Relaxed point defects in Na2Zn2S3 (C2/c)

Each is one defect in a periodic cell, named by the atoms that it adds and removes. Nearby atoms may have rearranged, and its site needn't be the most stable one. Unless it was free, the lattice is the bulk crystal's, which may come from another functional.

S in place of one Zn atom (Na16S25Zn15, charge +4), loosely relaxed in r2SCAN+rVV10:
56
Lattice="4.2925 6.5103 5.9223 -4.2925 6.5103 -5.9223 -5.9385 0 11.8327" pbc="T T T"
S -3.9 5.526 -2.447
Zn -2.016 10.011 -1.311
Zn -3.473 7.292 -1.04
S -1.421 8.036 -0.458
S -1.814 2.701 -0.335
Na -1.273 5.284 -0.016
S -5.265 7.522 0.335
Zn -3.407 2.966 1.39
Na -0.834 0.778 1.479
Na -0.788 10.298 1.496
Zn -4.954 5.483 1.619
Na -2.564 7.681 2.234
S -2.825 4.983 2.427
S -3.352 10.191 2.64
S 0.463 3.003 3.006
S 0.085 8.121 3.009
S -6.716 5.499 3.168
Na -0.463 5.606 3.923
Zn 2.039 7.54 4.04
Na -2.27 2.847 4.409
Zn -4.889 9.872 4.392
Zn 0.345 9.857 4.487
Na -2.298 12.073 4.464
Zn -6.444 7.295 4.634
Na -3.957 5.471 4.923
S -4.753 2.924 5.542
S 2.167 5.581 5.453
S -4.512 8 5.679
S -1.155 10.125 6.216
S -8.169 6.555 6.258
S -1.62 4.966 6.377
Na -1.936 7.636 6.863
Zn 0.48 5.527 7.199
Na -3.629 0.879 7.298
Na -3.697 10.154 7.326
Zn -1.092 2.994 7.498
Zn -5.894 3.19 7.451
Na -5.574 7.526 8.205
Zn -7.893 5.333 8.349
S -6.582 10.161 8.397
S 0.72 7.487 8.502
S -5.809 4.906 8.891
Na -3.032 5.317 8.995
S -2.672 2.671 9.275
S -3.197 8.063 9.596
Zn -0.974 7.532 10.135
Na -5.469 12.25 10.078
Zn -2.436 10.104 10.348
Na -5.177 2.744 10.443
S -0.662 5.506 11.345
S -4.057 10.936 12.009
S -4.44 4.948 12.274
Na -4.627 7.945 12.266
Zn -2.256 5.759 12.878
S -4.086 3.254 13.346
S -2.178 7.587 14.229

S in place of one Zn atom (Na16S25Zn15, charge +2), loosely relaxed in r2SCAN+rVV10:
56
Lattice="4.2925 6.5103 5.9223 -4.2925 6.5103 -5.9223 -5.9385 0 11.8327" pbc="T T T"
S -3.952 5.418 -2.763
Zn -1.705 10.152 -1.556
S -3.467 7.618 -0.904
Na -1.202 5.392 -0.637
S -1.842 2.805 -0.354
S -1.65 8.231 -0.14
S -5.142 7.649 0.453
Na -0.755 0.85 1.417
Zn -3.399 3.026 1.358
Na -0.784 10.218 1.516
Zn -4.971 5.425 1.745
S -2.853 5 2.489
S -3.366 10.284 2.581
Na -2.73 7.703 3.039
S -0.023 8.029 3.231
S -6.716 5.556 3.289
S 0.447 2.53 3.547
Na -0.247 5.356 3.539
Zn 2.047 7.542 4.115
Zn -4.9 10.03 4.343
Na -2.323 2.901 4.364
Zn 0.407 9.987 4.392
Na -2.242 12.114 4.355
Zn -6.478 7.502 4.614
Na -4.1 5.36 5.115
S 2.313 5.595 5.444
S -4.367 8.048 5.42
S -4.813 2.806 5.561
S -1.467 5.044 6.064
S -1.145 10.237 6.164
S -8.176 7.405 6.288
Na -1.815 7.644 6.716
Zn 0.571 5.586 7.044
Zn -6.354 3.059 7.309
Na -3.661 10.165 7.326
Na -3.838 0.909 7.405
Zn -1.143 3.285 7.457
Zn -8.06 5.417 7.682
Na -5.453 7.486 7.907
S 0.795 7.501 8.425
S -6.191 10.085 8.545
S -5.987 4.938 8.606
S -2.676 2.833 9.144
S -3.017 8.011 9.187
Na -3.435 5.391 9.802
Zn -0.937 7.491 10.043
Zn -2.57 9.961 10.342
Na -5.135 12.156 10.317
Na -5.251 2.815 10.363
S -0.749 5.534 11.418
S -4.132 10.169 12.059
S -4.594 4.871 12.484
Na -4.626 7.611 12.694
Zn -2.397 5.487 13.094
Zn -3.769 2.894 13.241
S -2.168 7.469 14.348

S in place of one Zn atom (Na16S25Zn15, charge +3, atomic moments summing to 0.7 μB), loosely relaxed in r2SCAN+rVV10:
56
Lattice="4.2925 6.5103 5.9223 -4.2925 6.5103 -5.9223 -5.9385 0 11.8327" pbc="T T T"
S -3.852 5.4 -2.758
Zn -1.736 10.137 -1.567
S -3.565 7.644 -0.963
Na -1.168 5.365 -0.612
S -1.845 2.785 -0.363
S -1.765 8.148 -0.162
S -5.133 7.666 0.43
Na -0.763 0.86 1.4
Zn -3.389 3.028 1.363
Na -0.818 10.19 1.501
Zn -4.963 5.4 1.765
S -2.848 5.003 2.486
S -3.361 10.287 2.579
Na -2.732 7.706 3.082
S -0.009 8.048 3.183
S -6.713 5.564 3.283
S 0.397 2.564 3.509
Na -0.264 5.381 3.52
Zn 2.049 7.518 4.104
Zn -4.896 10.026 4.342
Na -2.345 2.924 4.364
Zn 0.425 9.95 4.411
Na -2.277 12.113 4.354
Zn -6.459 7.504 4.614
Na -4.093 5.375 5.134
S -4.36 8.058 5.437
S 2.315 5.576 5.453
S -4.816 2.819 5.567
S -1.467 5.065 6.065
S -1.14 10.248 6.15
S -8.174 7.406 6.275
Na -1.833 7.652 6.759
Zn 0.569 5.596 7.048
Zn -6.339 3.036 7.327
Na -3.672 10.183 7.324
Na -3.845 0.897 7.397
Zn -1.143 3.317 7.456
Zn -7.968 5.461 7.661
Na -5.441 7.489 7.91
S 0.764 7.507 8.435
S -5.946 4.927 8.597
S -6.201 10.071 8.56
S -2.663 2.821 9.125
S -3.059 8.042 9.269
Na -3.409 5.38 9.81
Zn -0.955 7.494 10.069
Na -5.14 12.154 10.309
Na -5.242 2.79 10.356
Zn -2.536 10.013 10.362
S -0.757 5.53 11.412
S -4.135 10.186 12.098
S -4.594 4.862 12.49
Na -4.581 7.597 12.661
Zn -2.392 5.472 13.097
Zn -3.748 2.892 13.218
S -2.164 7.452 14.349

S in place of one Zn atom (Na16S25Zn15, charge +1, atomic moments summing to 0.7 μB), loosely relaxed in r2SCAN+rVV10:
56
Lattice="4.2925 6.5103 5.9223 -4.2925 6.5103 -5.9223 -5.9385 0 11.8327" pbc="T T T"
S -3.925 5.422 -2.695
Zn -1.572 10.326 -1.637
S -3.091 7.784 -0.933
Na -1.265 5.41 -0.771
S -1.137 8.291 -0.536
S -1.846 2.83 -0.321
S -5.516 7.501 0.429
Zn -3.438 3.037 1.394
Na -0.733 0.868 1.482
Na -0.8 10.153 1.538
Zn -5.038 5.565 1.67
S -2.938 4.999 2.53
S -3.39 10.205 2.556
Na -2.788 7.661 3.067
S -6.74 5.521 3.346
S -0.064 7.999 3.315
S 0.609 2.615 3.519
Na -0.336 5.333 3.574
Zn 2.041 7.559 4.159
Zn -4.932 10.021 4.325
Na -2.282 2.79 4.409
Zn 0.372 9.984 4.44
Na -2.228 12.129 4.387
Zn -6.51 7.491 4.63
Na -4.129 5.33 5.125
S -4.389 8.036 5.433
S 2.344 5.637 5.504
S -4.835 2.786 5.558
S -1.497 4.952 6.122
S -1.156 10.205 6.203
S -8.185 7.42 6.337
Na -1.827 7.594 6.69
Zn 0.534 5.51 7.062
Zn -6.36 3.044 7.308
Na -3.629 10.182 7.308
Na -3.8 0.907 7.407
Zn -1.197 3.05 7.418
Zn -8.078 5.412 7.691
Na -5.488 7.53 7.944
S 0.79 7.471 8.402
S -6.13 10.194 8.428
S -5.976 4.944 8.565
S -2.714 2.854 9.226
S -3.021 8.017 9.167
Na -3.445 5.41 9.806
Zn -0.934 7.49 10.017
Na -5.072 12.196 10.331
Na -5.26 2.845 10.389
Zn -2.592 9.949 10.364
S -0.742 5.547 11.368
S -4.155 10.145 12.094
S -4.606 4.896 12.444
Na -4.684 7.592 12.785
Zn -2.403 5.538 13.013
Zn -3.822 2.924 13.302
S -2.192 7.477 14.359

Na in place of one S atom (Na17S23Zn16, charge +1), relaxed in r2SCAN+rVV10:
56
Lattice="4.2925 6.5103 5.9223 -4.2925 6.5103 -5.9223 -5.9385 0 11.8327" pbc="T T T"
S -3.826 5.558 -2.443
Zn -1.854 9.983 -1.51
Zn -3.544 7.584 -1.192
Na -1.454 5.359 -0.494
S -1.863 2.745 -0.278
S -1.443 8.034 -0.308
S -5.289 7.511 0.434
Zn -3.429 2.973 1.443
Na -0.753 10.196 1.512
Na -0.715 0.929 1.554
Zn -5.014 5.525 1.703
Na -2.578 7.666 2.206
S -2.845 4.993 2.416
S -3.324 10.209 2.713
S 0.41 2.894 3.255
S -0.025 8.037 3.311
S -6.687 5.551 3.428
Na -0.357 5.413 3.803
Zn 2.04 7.459 4.203
Na -2.189 2.844 4.423
Zn -4.823 9.967 4.503
Zn 0.368 9.95 4.525
Na -2.259 12.121 4.513
Na -4.105 5.482 4.704
Zn -6.542 7.503 4.83
S 2.287 5.535 5.573
S -4.813 2.9 5.689
S -4.442 7.996 5.679
S -1.477 4.955 6.253
S -1.184 10.172 6.285
S -8.193 7.587 6.479
Na -1.874 7.602 6.83
Zn 0.597 5.525 7.196
Na -3.737 0.851 7.474
Zn -6.441 3.039 7.471
Zn -1.025 3.022 7.521
Na -3.745 4.621 7.532
Na -3.707 10.15 7.495
Zn -8.038 5.589 7.791
Na -5.681 7.648 8.311
S 0.768 7.477 8.553
S -6.015 4.932 8.846
S -6.099 10.245 8.783
S -2.632 2.877 9.297
S -3.031 7.95 9.421
Zn -0.917 7.469 10.213
Na -5.283 2.656 10.43
Na -3.423 5.376 10.439
Zn -2.607 9.99 10.476
Na -5.16 12.182 10.484
S -0.713 5.514 11.556
S -4.099 10.27 12.27
Na -4.774 7.638 12.652
Zn -2.514 5.36 13.196
Zn -4.024 3.428 13.271
S -2.197 7.436 14.397

Na in place of one S atom (Na17S23Zn16, charge +3), relaxed in r2SCAN+rVV10:
56
Lattice="4.2925 6.5103 5.9223 -4.2925 6.5103 -5.9223 -5.9385 0 11.8327" pbc="T T T"
S -3.819 5.563 -2.441
Zn -1.998 10.066 -1.412
Zn -3.567 7.552 -1.173
Na -1.579 5.348 -0.464
S -1.386 8.057 -0.445
S -1.865 2.734 -0.28
S -5.255 7.553 0.453
Zn -3.447 2.988 1.436
Na -0.821 0.874 1.568
Na -0.76 10.235 1.566
Zn -5.031 5.547 1.684
Na -2.607 7.693 2.068
S -2.84 5.025 2.356
S -3.327 10.205 2.733
S 0.331 2.878 3.272
S -6.758 5.546 3.367
S -0.119 8.027 3.383
Na -0.445 5.409 3.776
Zn 1.943 7.451 4.269
Na -2.233 2.84 4.451
Zn -4.789 9.841 4.508
Zn 0.369 9.971 4.542
Na -2.218 12.142 4.496
Na -4.134 5.496 4.602
Zn -6.551 7.467 4.769
S 2.261 5.548 5.61
S -4.783 2.972 5.71
S -4.534 7.924 5.782
S -1.477 4.954 6.242
Na -1.778 7.638 6.222
S -8.31 7.367 6.343
S -1.188 10.213 6.274
Zn 0.532 5.545 7.259
Na -3.593 1 7.429
Na -3.825 5.038 7.43
Zn -6.371 3.106 7.454
Zn -1.054 3.068 7.543
Na -3.654 9.974 7.514
Zn -8.207 9.074 7.731
Zn -8.014 5.502 7.845
S -6.418 10.235 8.518
S 0.803 7.504 8.553
S -6.004 4.923 8.929
Na -5.635 7.641 8.945
S -2.653 2.899 9.324
S -2.99 7.986 9.418
Zn -0.859 7.597 10.164
Na -3.161 5.41 10.269
Na -5.306 2.621 10.395
Zn -2.572 10.024 10.492
Na -5.253 12.05 10.494
S -0.63 5.534 11.452
S -4.087 10.253 12.274
Na -4.819 7.748 12.761
Zn -1.828 5.628 13.315
S -2.274 7.504 14.417

Na in place of one S atom (Na17S23Zn16, charge -1), relaxed in r2SCAN+rVV10:
56
Lattice="4.2925 6.5103 5.9223 -4.2925 6.5103 -5.9223 -5.9385 0 11.8327" pbc="T T T"
S -3.796 5.528 -2.574
Zn -1.901 9.918 -1.737
Na -1.366 5.413 -1.299
Zn -3.582 7.492 -1.2
S -1.398 7.946 -0.455
S -1.802 2.925 -0.283
S -5.217 7.403 0.493
Na -0.181 4.363 1.368
Na -0.66 10.055 1.422
Na -0.65 0.921 1.5
Zn -3.359 3.035 1.484
Zn -4.954 5.516 1.879
Na -2.443 7.558 2.113
S -3.209 10.117 2.627
S -2.834 4.953 2.712
S 0.243 2.827 3.46
S -6.652 5.484 3.472
S -0.058 8.117 3.483
Zn 2.083 7.513 4.143
Na -0.278 5.477 4.167
Zn -4.753 9.911 4.399
Na -2.235 12.088 4.461
Na -2.229 2.809 4.57
Zn 0.327 10.05 4.557
Zn -6.53 7.447 4.842
Na -4.129 5.359 5.216
S -4.77 2.736 5.636
S 2.321 5.53 5.578
S -4.415 8.015 5.668
S -8.283 7.45 6.328
S -1.128 10.243 6.366
S -1.548 4.974 6.508
Na -1.828 7.677 6.701
Zn 0.65 5.496 7.213
Zn -6.335 2.996 7.416
Na -3.769 0.76 7.454
Zn -0.97 2.94 7.51
Zn -8.014 5.511 7.498
Na -3.772 10.204 7.477
Na -5.923 7.826 8.08
S -5.863 5.068 8.355
S 0.827 7.483 8.501
S -6.288 10.441 8.516
Na -3.182 5.298 8.833
S -2.53 2.698 9.224
S -3.016 7.981 9.283
Zn -0.919 7.394 10.142
Na -5.063 2.8 10.368
Zn -2.508 9.923 10.445
Na -5.15 12.12 10.392
S -0.619 5.448 11.394
Na -4.562 7.437 11.827
Zn -3.083 4.621 11.883
S -4.081 10.072 12.184
Zn -3.76 5.626 14.086
S -2 7.585 14.553

Na in place of one S atom (Na17S23Zn16, charge -3), relaxed in r2SCAN+rVV10:
56
Lattice="4.2925 6.5103 5.9223 -4.2925 6.5103 -5.9223 -5.9385 0 11.8327" pbc="T T T"
S -3.728 5.433 -2.539
Zn -1.924 10.046 -1.754
Na -1.109 5.297 -1.256
Zn -3.52 7.431 -1.252
S -1.355 7.932 -0.593
S -1.886 2.896 -0.196
S -5.118 7.406 0.559
Na -0.723 0.885 1.408
Na -0.677 9.954 1.43
Zn -3.396 3.035 1.54
Na -0.71 4.381 1.633
Zn -5.03 5.47 1.927
Na -2.47 7.476 2.006
Zn 1.215 6.585 2.213
S -3.217 10.047 2.798
S -3.014 4.936 2.935
S -0.207 8.023 3.431
S 0.234 2.786 3.483
S -6.714 5.506 3.526
Na -0.154 5.448 4.42
Zn 0.485 9.849 4.55
Na -2.08 12.066 4.478
Zn -4.793 9.984 4.566
Na -2.186 2.821 4.654
Zn -6.573 7.46 4.893
Na -4.181 5.396 5.524
S -4.7 2.767 5.645
S 2.345 5.331 5.714
S -4.497 8.055 5.803
S -8.341 7.369 6.361
S -1.12 10.224 6.356
Na -1.825 7.67 6.561
S -1.533 4.974 6.672
Zn 0.725 5.409 7.338
Na -3.582 0.88 7.518
Zn -6.196 3.005 7.503
Zn -8.009 5.461 7.537
Zn -0.941 2.93 7.644
Na -3.783 10.223 7.561
Na -6.213 7.949 8.058
S -5.778 5.195 8.198
S -6.352 10.552 8.448
S 0.926 7.454 8.557
Na -3.194 5.346 9.229
S -2.816 8.067 9.17
S -2.511 2.765 9.353
Zn -0.795 7.419 10.173
Na -5.299 12.131 10.434
Zn -2.436 9.943 10.499
Na -5.106 2.791 10.664
Na -4.589 7.637 11.215
S -0.342 5.561 11.499
Zn -4.306 5.064 12.15
S -4.003 10.004 12.251
Zn -2.38 6.159 13.051
S -1.666 7.695 14.689

Na in place of one S atom (Na17S23Zn16, charge -2, atomic moments summing to 0.4 μB), relaxed in r2SCAN+rVV10:
56
Lattice="4.2925 6.5103 5.9223 -4.2925 6.5103 -5.9223 -5.9385 0 11.8327" pbc="T T T"
S -3.765 5.454 -2.556
Zn -1.918 10.003 -1.656
Na -1.192 5.342 -1.294
Zn -3.606 7.482 -1.284
S -1.494 7.921 -0.465
S -1.851 2.953 -0.171
S -5.196 7.423 0.521
Na -0.706 0.929 1.411
Na -0.696 10.008 1.44
Zn -3.38 3.047 1.552
Na -0.713 4.588 1.611
Zn -5.027 5.478 1.873
Na -2.523 7.53 2.12
Zn 1.682 6.818 2.369
S -3.249 10.074 2.808
S -3.024 4.959 2.923
S -0.069 8.022 3.322
S 0.265 2.876 3.404
S -6.711 5.483 3.486
Na -0.111 5.504 4.401
Zn 0.514 9.844 4.543
Zn -4.836 9.958 4.548
Na -2.123 12.067 4.495
Na -2.174 2.85 4.628
Zn -6.556 7.428 4.85
Na -4.179 5.368 5.486
S -4.713 2.742 5.658
S 2.344 5.375 5.695
S -4.461 8.025 5.739
S -8.314 7.399 6.345
S -1.104 10.2 6.322
S -1.53 4.97 6.632
Na -1.805 7.654 6.674
Zn 0.722 5.422 7.324
Na -3.647 0.869 7.524
Zn -6.231 2.98 7.468
Zn -8.043 5.464 7.528
Na -3.685 10.153 7.531
Zn -0.975 2.934 7.624
Na -6.135 7.869 7.939
S -5.817 5.146 8.208
S 0.903 7.455 8.568
S -6.112 10.368 8.713
Na -3.221 5.32 9.1
S -2.845 8.016 9.228
S -2.556 2.745 9.331
Zn -0.809 7.405 10.188
Zn -2.455 9.936 10.495
Na -5.236 12.151 10.52
Na -5.137 2.822 10.608
Na -4.792 7.738 11.096
S -0.457 5.523 11.541
Zn -4.316 5.186 12.103
S -4.018 9.979 12.252
Zn -2.216 5.688 13.244
S -1.847 7.637 14.674

Zn in place of one S atom (Na16S23Zn17, charge +2), relaxed in r2SCAN+rVV10:
56
Lattice="4.2925 6.5103 5.9223 -4.2925 6.5103 -5.9223 -5.9385 0 11.8327" pbc="T T T"
S -3.864 5.579 -2.505
Zn -1.965 10.054 -1.48
Zn -3.584 7.606 -1.279
Na -1.522 5.355 -0.629
S -1.447 8.039 -0.455
S -1.924 2.758 -0.311
S -5.287 7.565 0.42
Zn -3.466 3.018 1.424
Na -0.722 10.192 1.446
Na -0.783 0.944 1.525
Zn -5.033 5.56 1.71
Na -2.568 7.646 2.066
S -2.904 5.004 2.463
S -3.288 10.198 2.642
S 0.378 2.976 3.172
S -0.041 8.059 3.202
S -6.725 5.578 3.393
Na -0.467 5.477 3.829
Zn 1.968 7.48 4.165
Na -2.235 2.862 4.404
Na -2.226 12.176 4.443
Zn -4.602 9.829 4.472
Zn 0.312 9.957 4.47
Na -4.101 5.422 4.866
Zn -6.536 7.439 4.858
S -4.799 2.852 5.641
S 2.24 5.573 5.551
S -4.483 7.968 5.765
S -1.218 10.236 6.238
S -1.554 4.992 6.301
S -8.248 7.505 6.436
Na -1.825 7.683 6.74
Zn 0.549 5.568 7.182
Na -3.704 0.941 7.438
Zn -6.377 3.097 7.365
Zn -1.023 3.08 7.484
Na -3.708 10.086 7.529
Zn -8.048 5.524 7.763
Na -3.448 5.358 8.218
S 0.729 7.5 8.519
Na -5.779 7.617 8.668
S -6.215 10.238 8.716
S -6.037 4.909 8.777
S -2.641 2.919 9.376
S -3.071 7.946 9.394
Zn -0.965 7.486 10.165
Na -5.389 2.685 10.377
Zn -2.569 9.993 10.432
Na -5.199 12.171 10.467
Zn -3.046 4.307 11.244
S -0.678 5.452 11.453
S -4.107 10.259 12.188
Na -4.716 7.629 12.417
Zn -3.892 3.141 13.345
Zn -2.199 5.502 13.261
S -2.239 7.485 14.357

Zn in place of one S atom (Na16S23Zn17, charge +4), relaxed in r2SCAN+rVV10:
56
Lattice="4.2925 6.5103 5.9223 -4.2925 6.5103 -5.9223 -5.9385 0 11.8327" pbc="T T T"
S -3.764 5.609 -2.559
Zn -1.771 10.162 -1.464
Zn -3.585 7.507 -1.183
Na -1.367 5.507 -1.114
S -1.489 8.129 -0.495
S -1.779 2.927 -0.292
S -5.218 7.525 0.422
Na -0.732 0.727 1.443
Zn -3.7 2.927 1.442
Na -0.668 10.182 1.454
Zn -1.213 3.784 1.704
Zn -5.06 5.552 1.662
Na -2.516 7.682 2.187
S -2.893 4.962 2.631
S -3.224 10.228 2.664
S 0.327 3 3.151
S 0.129 8.109 3.189
S -6.661 5.54 3.349
Na -0.367 5.622 4.119
Zn 2.115 7.463 4.062
Zn -4.782 9.945 4.412
Zn 0.337 10.024 4.417
Na -2.22 12.181 4.418
Na -2.249 2.826 4.602
Zn -6.406 7.477 4.701
Na -4.101 5.397 5.196
S 2.263 5.635 5.51
S -4.765 2.825 5.602
S -4.368 8.033 5.609
S -1.17 10.23 6.182
S -8.232 7.428 6.26
S -1.553 4.975 6.412
Na -1.891 7.646 6.729
Zn 0.559 5.52 7.214
Zn -6.312 3.095 7.303
Na -3.584 1.006 7.402
Na -3.656 10.133 7.431
Zn -0.98 3.029 7.547
Zn -7.944 5.509 7.664
Zn -8.131 9.114 7.657
Na -5.453 7.609 8.105
S -6.367 10.261 8.447
S 0.816 7.499 8.494
S -5.855 4.983 8.558
Na -3.093 5.345 8.765
S -2.56 2.805 9.273
S -3.045 8.018 9.352
Zn -0.926 7.523 10.123
Na -5.122 2.807 10.248
Zn -2.489 10.017 10.404
Na -5.104 12.138 10.365
S -0.606 5.541 11.37
Na -4.649 7.712 11.982
S -4.067 10.272 12.137
Zn -1.873 5.663 13.183
S -2.076 7.54 14.384

Zn in place of one S atom (Na16S23Zn17, charge -2), relaxed in r2SCAN+rVV10:
56
Lattice="4.2925 6.5103 5.9223 -4.2925 6.5103 -5.9223 -5.9385 0 11.8327" pbc="T T T"
S -3.771 5.516 -2.517
Zn -2.024 9.851 -1.88
Zn -3.635 7.663 -1.127
Na -1.125 5.444 -0.972
S -1.838 2.863 -0.477
S -1.412 8.036 -0.39
S -5.254 7.389 0.582
Na -0.815 0.551 1.346
Na -0.78 10.102 1.447
Zn -1.864 3.149 1.819
Zn -5.014 5.292 1.78
Na -2.598 7.551 2.106
S -3.301 10.123 2.646
S -2.955 4.976 2.712
Zn 0.057 2.674 3.123
S -0.061 8.006 3.352
S -6.708 5.498 3.481
Na -0.456 5.412 3.962
Zn 2.043 7.434 4.158
Na -2.21 12.211 4.346
Zn -4.813 9.938 4.451
Zn 0.34 9.973 4.617
Na -2.359 2.661 4.655
Zn -6.583 7.471 4.859
Na -4.17 5.36 5.204
S 2.174 5.439 5.433
S -4.853 2.737 5.624
S -4.468 8.012 5.663
S -1.344 10.319 6.109
S -1.613 4.923 6.424
S -8.349 7.527 6.409
Na -1.636 7.74 6.692
Zn 0.552 5.476 7.182
Zn -6.411 3.016 7.361
Na -3.687 10.162 7.415
Na -3.69 0.814 7.463
Zn -1.049 2.941 7.533
Zn -8.063 5.547 7.632
Na -5.784 7.764 8.163
S -5.908 5.018 8.384
S 0.778 7.447 8.376
S -6.093 10.387 8.603
Na -3.224 5.36 9.04
S -2.988 8.036 9.171
S -2.613 2.749 9.271
Zn -0.898 7.464 10.005
Na -5.15 2.87 10.374
Zn -2.625 9.922 10.419
Na -5.158 12.149 10.416
S -0.562 5.543 11.374
S -4.23 5.237 11.71
S -4.157 10.167 12.181
Na -4.864 7.625 12.657
Zn -2.277 5.483 12.96
Zn -4.656 3.936 13.457
S -2.169 7.477 14.371

Zn in place of one S atom (Na16S23Zn17, charge -4), relaxed in r2SCAN+rVV10:
56
Lattice="4.2925 6.5103 5.9223 -4.2925 6.5103 -5.9223 -5.9385 0 11.8327" pbc="T T T"
S -3.728 5.366 -2.608
Zn -2.142 10.136 -1.905
Zn -3.576 7.604 -1.42
Na -1.049 5.476 -1.074
S -1.416 8.039 -0.465
S -1.827 2.98 -0.396
S -5.314 7.407 0.457
Na -0.771 10.127 1.407
Na -0.616 0.853 1.543
Zn -5.092 5.371 1.69
Zn -1.618 3.622 1.878
Na -2.609 7.582 1.935
S -3.311 10.086 2.624
S -3.134 5.152 2.765
Zn 0.008 2.94 3.369
S -6.756 5.42 3.404
S -0.038 7.985 3.421
Na -0.575 5.489 4.121
Zn 2.076 7.485 4.284
Na -2.185 12.222 4.297
Zn -4.825 9.9 4.416
Na -2.436 2.675 4.544
Zn 0.365 9.957 4.633
Zn -6.503 7.366 4.741
Na -4.187 5.331 5.341
S -4.878 2.69 5.625
S 2.375 5.642 5.684
S -4.457 7.998 5.659
S -1.374 10.323 6.058
S -8.21 7.33 6.26
S -1.658 5.032 6.602
Na -1.572 7.773 6.739
Zn 0.592 5.506 7.239
Na -3.702 0.764 7.435
Zn -6.415 2.941 7.379
Zn -1.05 2.936 7.426
Na -3.71 10.123 7.393
Zn -8.037 5.427 7.546
Na -5.969 7.782 8.122
S -5.855 4.977 8.314
S 0.767 7.445 8.454
S -6.045 10.387 8.677
Na -3.22 5.327 9.117
S -2.998 7.995 9.134
S -2.595 2.69 9.219
Zn -0.925 7.401 10.009
Na -5.123 2.797 10.41
Zn -2.635 9.869 10.384
Na -5.16 12.11 10.459
S -0.599 5.488 11.384
S -4.226 5.166 11.733
S -4.14 10.01 12.159
Na -4.95 7.499 12.739
Zn -2.331 5.381 13.007
Zn -4.798 3.605 13.357
S -2.165 7.447 14.432

Zn in place of one S atom (Na16S23Zn17, charge +3, atomic moments summing to 0.4 μB), relaxed in r2SCAN+rVV10:
56
Lattice="4.2925 6.5103 5.9223 -4.2925 6.5103 -5.9223 -5.9385 0 11.8327" pbc="T T T"
S -3.777 5.579 -2.553
Zn -1.894 10.105 -1.501
Zn -3.581 7.49 -1.178
Na -1.343 5.482 -1.122
S -1.474 8.105 -0.482
S -1.793 2.864 -0.287
S -5.22 7.491 0.445
Zn -3.499 2.937 1.425
Na -0.687 10.173 1.439
Na -0.774 0.78 1.482
Zn -0.756 4.134 1.456
Zn -4.976 5.525 1.702
Na -2.486 7.643 2.148
S -2.754 4.923 2.545
S -3.242 10.194 2.668
S 0.113 8.089 3.2
S 0.276 2.916 3.255
S -6.627 5.537 3.371
Na -0.35 5.586 4.113
Zn 2.115 7.48 4.102
Zn -4.801 9.936 4.421
Zn 0.343 10 4.435
Na -2.222 12.142 4.449
Na -2.241 2.818 4.536
Zn -6.442 7.48 4.74
Na -4.065 5.405 5.109
S 2.263 5.6 5.513
S -4.757 2.825 5.594
S -4.392 8.033 5.639
S -1.117 10.207 6.239
S -8.265 7.473 6.291
S -1.56 4.965 6.417
Na -1.863 7.649 6.751
Zn 0.565 5.504 7.214
Zn -6.314 3.092 7.295
Na -3.593 0.983 7.407
Na -3.658 10.137 7.434
Zn -0.999 3.006 7.544
Zn -7.972 5.522 7.652
Na -5.558 7.658 8.136
S -6.427 10.274 8.433
S -5.865 4.997 8.516
S 0.805 7.473 8.499
Na -3.117 5.351 8.756
S -2.579 2.799 9.279
S -3.063 8.019 9.351
Zn -0.936 7.524 10.109
Na -5.15 2.865 10.284
Zn -2.5 10.008 10.409
Na -5.14 12.143 10.386
S -0.629 5.54 11.377
S -4.079 10.252 12.139
Na -4.719 7.637 12.152
Zn -1.929 5.666 13.177
Zn -4.013 2.83 13.457
S -2.082 7.548 14.387

Zn in place of one S atom (Na16S23Zn17, charge +1, atomic moments summing to 0.5 μB), relaxed in r2SCAN+rVV10:
56
Lattice="4.2925 6.5103 5.9223 -4.2925 6.5103 -5.9223 -5.9385 0 11.8327" pbc="T T T"
S -3.867 5.557 -2.499
Zn -1.942 10.022 -1.516
Zn -3.587 7.597 -1.27
Na -1.463 5.341 -0.663
S -1.453 8.019 -0.434
S -1.901 2.749 -0.312
S -5.276 7.557 0.444
Zn -3.441 3.004 1.434
Na -0.757 0.933 1.516
Na -0.739 10.153 1.45
Zn -5.024 5.559 1.727
Na -2.58 7.646 2.08
S -2.892 4.991 2.485
S -3.328 10.188 2.697
S 0.388 2.938 3.181
S -0.027 8.036 3.208
S -6.696 5.591 3.419
Na -0.434 5.445 3.842
Zn 1.998 7.461 4.157
Na -2.219 2.852 4.426
Zn -4.749 9.923 4.534
Zn 0.328 9.936 4.472
Na -2.238 12.153 4.472
Na -4.105 5.436 4.884
Zn -6.534 7.489 4.863
S 2.241 5.544 5.549
S -4.79 2.861 5.658
S -4.467 7.992 5.764
S -1.549 4.981 6.315
S -1.182 10.226 6.255
S -8.244 7.503 6.445
Na -1.818 7.678 6.73
Zn 0.563 5.529 7.204
Zn -6.404 3.041 7.367
Na -3.69 0.938 7.465
Na -3.688 10.125 7.518
Zn -1.077 3.065 7.551
Zn -8.069 5.505 7.733
Na -3.456 5.366 8.221
S 0.749 7.484 8.528
Na -5.752 7.606 8.557
S -6.063 4.884 8.736
S -6.159 10.224 8.755
S -2.652 2.939 9.425
S -3.023 7.994 9.363
Zn -0.953 7.456 10.205
Na -5.353 2.646 10.358
Zn -2.553 10.003 10.429
Na -5.164 12.159 10.459
Zn -3.456 4.79 11.097
S -0.59 5.507 11.547
S -4.121 10.224 12.179
Na -4.674 7.563 12.278
Zn -2.265 5.413 13.208
Zn -3.87 3.226 13.27
S -2.226 7.433 14.355
